Relaxed structures from a DFT study of these cases:
- the reaction InCl3(NH3)2* + 3 H* (on O) → In vacancy holding 3 H + InCl3(NH3)2(g) at a top In atom (originally bonded to 5 O) on bare bixbyite In2O3(111)
- a top In atom (originally bonded to 5 O) carrying 3 Cl and 2 NH3 (the surface has 3 H on its O atoms) on bare bixbyite In2O3(111)
- the reaction InCl3(NH3)* + NH3(g) → InCl3(NH3)2* at a top In atom (originally bonded to 5 O) on bare bixbyite In2O3(111)
- the reaction In* + 3 HCl(g) + 2 NH3(g) → In vacancy holding 3 H + InCl3(NH3)2(g) at a top In atom (originally bonded to 5 O) on bare bixbyite In2O3(111)
- the etch reaction 1/2 In2O3(s) + 3 HCl(g) + 2 NH3(g) → InCl3(NH3)2(g) + 1.5 H2O(g) of bulk In2O3 (Ia-3)
- a top In atom (originally bonded to 5 O) carrying 3 Cl and 1 NH3 (the surface has 3 H on its O atoms) on bare bixbyite In2O3(111)

They can include metastable forms and reference structures, such as a clean host or a free molecule. Learned potentials proposed many of the starting structures, and made any amorphous part.

A slab (3 Cl, 9 H, 48 In, 2 N and 72 O atoms), relaxed in r2SCAN+rVV10 with the first 40 atoms held:
134
Lattice="14.3236 0 0 -7.1618 12.4046 0 0 0 27.5" pbc="T T F"
O -0.072 6.263 6
O 1.769 9.211 6
O -1.705 9.331 6
O 3.417 6.011 6.369
O -3.668 6.436 6.37
O 0.243 12.359 6.369
O 10.505 0.03 6.508
O 8.788 2.981 6.468
O 1.933 3.287 6.508
O 5.347 3.3 6.468
O 7.343 6.12 6.468
O 9.039 9.083 6.508
In -0.003 8.268 6.784
In 6.966 1.944 6.857
In 9.152 5.06 6.857
In 5.36 5.396 6.857
In -1.804 5.543 6.966
In 3.259 8.071 6.965
In -1.463 11.191 6.966
In 10.611 2.016 7.104
In 3.6 2.203 7.105
In 1.517 5.307 7.093
In 7.267 8.181 7.105
In -3.327 8.433 7.094
In 1.802 11.065 7.093
In 0.326 2.225 7.333
In -5.4 11.005 7.333
In 5.066 11.575 7.333
O 1.904 0.682 7.372
O 12.775 1.308 7.37
O 6.798 10.41 7.373
O 5.116 0.781 7.595
O 11.085 4.04 7.595
O 5.277 7.579 7.595
O -0.346 4.232 7.854
O 3.665 9.989 7.854
O -3.326 10.585 7.854
O 1.596 7.308 8.069
O -1.633 7.364 8.07
O 0.03 10.133 8.069
O 7.238 2.189 8.947
O 8.775 5.15 8.942
O 5.432 5.057 8.976
O 10.526 1.809 9.219
O 3.487 2.382 9.248
O 7.476 8.208 9.235
O 1.963 4.838 9.401
O -3.922 8.3 9.357
O 1.969 11.623 9.359
O 0.302 1.987 9.466
O -5.587 11.145 9.476
O 5.278 11.677 9.473
In 10.523 3.991 9.731
In 2.051 0.841 9.792
In 5.374 1.326 9.795
In 12.575 1.362 9.828
In 5.581 7.117 9.765
In 6.849 10.22 9.823
In 0.002 4.14 9.963
In 7.133 4.13 9.984
In -3.567 10.329 9.965
In 3.568 10.329 9.98
In 8.725 1.139 10.147
In 1.752 6.89 10.104
In -2.05 7.444 10.119
In 0.286 10.434 10.122
In 8.964 6.97 10.15
In 3.827 4.233 10.325
O -0.292 6.274 10.453
O 1.886 8.975 10.49
O -1.603 9.553 10.507
O -1.944 3.402 10.57
O 5.184 9.033 10.598
O -3.247 12.383 10.591
O 6.842 0.063 10.742
O 10.816 5.872 10.682
O 3.794 6.445 10.758
O 8.879 3.243 10.956
O 7.1 6.085 10.996
O 5.572 3.094 11.057
O 1.638 0.961 11.857
O 12.704 0.97 11.883
O 7.143 10.566 11.874
O 0.272 4.05 12.09
O -3.821 10.122 12.118
O 3.47 10.684 12.109
O 9.139 0.747 12.243
O 9.213 7.53 12.319
O 3.158 4.24 12.43
O -1.956 7.526 12.397
O 0.293 10.222 12.474
H 6.468 2.566 12.557
In -0.372 6.051 12.598
O 1.475 6.997 12.636
In 2.061 9.116 12.636
In -1.791 9.613 12.699
In -3.869 12.241 12.722
In 10.724 6.085 12.811
In 0.075 12.397 12.847
In -1.552 2.975 12.854
In 3.555 6.263 12.87
In 5.337 9.602 12.855
In 11.054 0.187 13.015
In 1.725 2.795 12.976
In 9.056 2.907 13.022
In 8.625 9.503 12.967
In 14.295 0.025 13.121
In 7.42 6.414 13.058
H 5.48 4.643 13.24
O 7.01 2.186 13.3
H 4.158 2.277 13.435
O 3.785 8.246 13.448
O -1.965 4.984 13.456
O 8.974 4.997 13.458
O 5.509 5.561 13.549
O -1.89 11.737 13.524
O 10.92 2.253 13.643
O 6.939 8.369 13.61
O 3.454 1.736 13.824
O 0.046 2.005 13.95
O -5.457 11.383 13.939
O 5.405 11.456 13.942
H 6.163 1.909 15.047
Cl -1.981 9.118 15.196
Cl 0.907 11.921 15.182
H -4.631 11.546 15.392
H 4.631 1.945 15.622
In -1.742 11.683 15.692
N 5.551 1.542 15.785
N -3.955 11.724 16.177
H 2.94 0.196 16.612
H 5.908 1.822 16.693
H -4.073 11.006 16.886
Cl -1.262 11.405 18.015

A slab (3 Cl, 9 H, 48 In, 2 N and 72 O atoms), relaxed in r2SCAN+rVV10 with the first 40 atoms held:
134
Lattice="14.3236 0 0 -7.1618 12.4046 0 0 0 27.5" pbc="T T F"
O -0.072 6.263 6
O 1.769 9.211 6
O -1.705 9.331 6
O 3.417 6.011 6.369
O -3.668 6.436 6.37
O 0.243 12.359 6.369
O 10.505 0.03 6.508
O 8.788 2.981 6.468
O 1.933 3.287 6.508
O 5.347 3.3 6.468
O 7.343 6.12 6.468
O 9.039 9.083 6.508
In -0.003 8.268 6.784
In 6.966 1.944 6.857
In 9.152 5.06 6.857
In 5.36 5.396 6.857
In -1.804 5.543 6.966
In 3.259 8.071 6.965
In -1.463 11.191 6.966
In 10.611 2.016 7.104
In 3.6 2.203 7.105
In 1.517 5.307 7.093
In 7.267 8.181 7.105
In -3.327 8.433 7.094
In 1.802 11.065 7.093
In 0.326 2.225 7.333
In -5.4 11.005 7.333
In 5.066 11.575 7.333
O 1.904 0.682 7.372
O 12.775 1.308 7.37
O 6.798 10.41 7.373
O 5.116 0.781 7.595
O 11.085 4.04 7.595
O 5.277 7.579 7.595
O -0.346 4.232 7.854
O 3.665 9.989 7.854
O -3.326 10.585 7.854
O 1.596 7.308 8.069
O -1.633 7.364 8.07
O 0.03 10.133 8.069
O 7.243 2.189 8.941
O 8.774 5.154 8.94
O 5.428 5.061 8.973
O 10.528 1.809 9.217
O 3.486 2.379 9.246
O 7.474 8.21 9.235
O 1.964 4.836 9.406
O -3.924 8.305 9.361
O 1.97 11.621 9.355
O 0.304 1.984 9.469
O -5.585 11.149 9.479
O 5.277 11.676 9.471
In 10.524 3.993 9.729
In 2.058 0.842 9.796
In 5.374 1.326 9.794
In 12.576 1.362 9.824
In 5.576 7.115 9.766
In 6.847 10.22 9.819
In 0.002 4.14 9.966
In 7.133 4.13 9.977
In -3.567 10.334 9.972
In 3.565 10.328 9.979
In 8.727 1.14 10.139
In 1.751 6.887 10.105
In 8.961 6.971 10.15
In -2.052 7.446 10.119
In 0.287 10.435 10.12
In 3.83 4.227 10.331
O -0.295 6.275 10.455
O 1.882 8.972 10.491
O -1.605 9.555 10.507
O -1.944 3.402 10.569
O 5.182 9.032 10.597
O -3.243 12.382 10.609
O 6.842 0.063 10.731
O 10.814 5.874 10.679
O 3.791 6.438 10.767
O 8.882 3.247 10.949
O 5.576 3.096 11.038
O 7.096 6.085 10.992
O 1.68 0.987 11.867
O 12.702 0.967 11.878
O 7.14 10.573 11.869
O 0.266 4.055 12.096
O -3.823 10.124 12.138
O 3.464 10.681 12.107
O 9.139 0.747 12.23
O 9.204 7.528 12.318
O 3.16 4.226 12.438
O -1.967 7.531 12.398
O 0.292 10.238 12.466
H 6.446 2.573 12.577
In -0.382 6.056 12.6
O 1.469 6.994 12.641
In 2.052 9.115 12.637
In -1.786 9.619 12.696
In 7.23 0.007 12.832
In 10.716 6.084 12.807
In -3.883 12.237 12.753
In -1.557 2.975 12.853
In 3.548 6.256 12.877
In 5.325 9.599 12.852
In 11.048 0.186 13.009
In 1.729 2.816 12.987
In 9.054 2.908 13.014
In 8.609 9.496 12.961
In 14.284 0.023 13.117
In 7.406 6.403 13.054
O 7.019 2.187 13.292
H 5.45 4.625 13.312
O 3.775 8.244 13.449
O -1.974 4.985 13.456
O 8.968 4.996 13.457
O -1.905 11.762 13.523
O 10.916 2.252 13.637
O 5.496 5.561 13.564
O 6.923 8.361 13.598
O 0.031 1.997 13.945
O 5.395 11.453 13.938
O -5.485 11.362 13.962
O 3.069 1.565 14.205
H 2.398 1.18 14.787
H 6.137 1.91 15.013
Cl -1.736 9.116 15.193
Cl 0.931 11.956 15.167
H 4.533 1.839 15.338
H -4.589 11.365 15.437
N 5.453 1.541 15.684
In -1.675 11.696 15.7
N -3.883 11.423 16.21
H 5.643 1.92 16.605
H -3.892 10.544 16.719
H -4.178 12.129 16.877
Cl -1.218 11.488 18.037

A slab (3 Cl, 9 H, 48 In, 2 N and 72 O atoms), relaxed in r2SCAN+rVV10 with the first 40 atoms held:
134
Lattice="14.3236 0 0 -7.1618 12.4046 0 0 0 27.5" pbc="T T F"
O -0.072 6.263 6
O 1.769 9.211 6
O -1.705 9.331 6
O 3.417 6.011 6.369
O -3.668 6.436 6.37
O 0.243 12.359 6.369
O 10.505 0.03 6.508
O 8.788 2.981 6.468
O 1.933 3.287 6.508
O 5.347 3.3 6.468
O 7.343 6.12 6.468
O 9.039 9.083 6.508
In -0.003 8.268 6.784
In 6.966 1.944 6.857
In 9.152 5.06 6.857
In 5.36 5.396 6.857
In -1.804 5.543 6.966
In 3.259 8.071 6.965
In -1.463 11.191 6.966
In 10.611 2.016 7.104
In 3.6 2.203 7.105
In 1.517 5.307 7.093
In 7.267 8.181 7.105
In -3.327 8.433 7.094
In 1.802 11.065 7.093
In 0.326 2.225 7.333
In -5.4 11.005 7.333
In 5.066 11.575 7.333
O 1.904 0.682 7.372
O 12.775 1.308 7.37
O 6.798 10.41 7.373
O 5.116 0.781 7.595
O 11.085 4.04 7.595
O 5.277 7.579 7.595
O -0.346 4.232 7.854
O 3.665 9.989 7.854
O -3.326 10.585 7.854
O 1.596 7.308 8.069
O -1.633 7.364 8.07
O 0.03 10.133 8.069
O 7.208 2.214 8.947
O 8.787 5.181 8.931
O 5.421 5.016 9.001
O 10.529 1.816 9.213
O 7.471 8.208 9.234
O 3.535 2.397 9.267
O 1.968 11.63 9.334
O 1.94 4.851 9.385
O -3.928 8.309 9.35
O 0.313 1.991 9.468
O -5.591 11.152 9.476
O 5.278 11.681 9.468
In 5.376 1.261 9.748
In 10.53 3.995 9.738
In 2.056 0.845 9.803
In 12.576 1.363 9.829
In 5.578 7.12 9.769
In 6.843 10.223 9.824
In -0.012 4.148 9.967
In 7.181 4.154 9.954
In -3.577 10.331 9.976
In 3.562 10.338 9.98
In 8.729 1.146 10.137
In 1.729 6.91 10.11
In -2.057 7.456 10.122
In 0.285 10.446 10.127
In 8.965 6.986 10.159
In 3.775 4.265 10.305
O -0.306 6.279 10.452
O 1.883 8.985 10.488
O -1.615 9.563 10.499
O -1.941 3.403 10.567
O 5.182 9.033 10.59
O -3.256 12.385 10.6
O 6.838 0.068 10.702
O 10.814 5.88 10.68
O 3.783 6.445 10.749
O 8.88 3.257 10.939
O 7.086 6.078 10.992
O 5.613 3.058 11.082
O 1.683 0.992 11.868
O 12.707 0.974 11.879
O 7.133 10.584 11.871
H 5.987 2.797 11.981
O 0.268 4.067 12.094
O -3.834 10.133 12.133
O 3.48 10.679 12.101
O 9.155 0.712 12.18
O 9.198 7.541 12.307
O 3.176 4.222 12.398
O -1.972 7.543 12.395
O 0.287 10.268 12.436
In -0.388 6.069 12.601
O 1.472 6.999 12.61
In 2.041 9.144 12.641
In -1.781 9.64 12.695
In 7.211 0.097 12.836
In 10.708 6.084 12.811
In -3.888 12.242 12.77
In -1.578 2.984 12.86
In 3.55 6.265 12.865
In 5.318 9.612 12.858
In 11.036 0.202 13.003
In 1.721 2.822 12.982
In 8.955 2.888 13.043
In 8.604 9.508 12.963
In 14.275 0.032 13.128
In 7.409 6.41 13.062
O 7.005 2.178 13.264
O 3.763 8.251 13.44
H 5.471 4.632 13.486
O -1.971 4.998 13.457
O 8.962 5.014 13.452
O -1.916 11.76 13.506
O 10.877 2.276 13.598
O 5.488 5.595 13.591
O 6.917 8.37 13.59
O 0.022 2.013 13.943
O 5.384 11.468 13.941
O -5.494 11.373 13.967
O 3.079 1.599 14.194
H 2.43 1.225 14.807
H 6.206 1.894 14.814
Cl 0.967 11.819 15.132
Cl -1.757 9.129 15.188
H 4.638 1.888 15.323
H -4.564 11.402 15.455
N 5.574 1.563 15.58
In -1.63 11.73 15.683
N -3.847 11.478 16.21
H 5.863 1.965 16.465
H -3.845 10.61 16.738
H -4.129 12.198 16.868
Cl -1.199 11.532 18.025

A molecule (3 Cl, 6 H, 1 In and 2 N atoms), relaxed in r2SCAN+rVV10:
12
pbc="F F F"
In 0 0 -0.001
Cl -0.42 0.385 -2.314
Cl -1.23 -1.671 1.169
Cl 1.65 1.288 1.138
N -1.615 1.578 0.554
H -2.026 1.962 -0.289
H -1.196 2.331 1.089
H -2.346 1.147 1.11
N 1.615 -1.578 -0.553
H 2.517 -1.294 -0.185
H 1.684 -1.669 -1.56
H 1.368 -2.479 -0.158
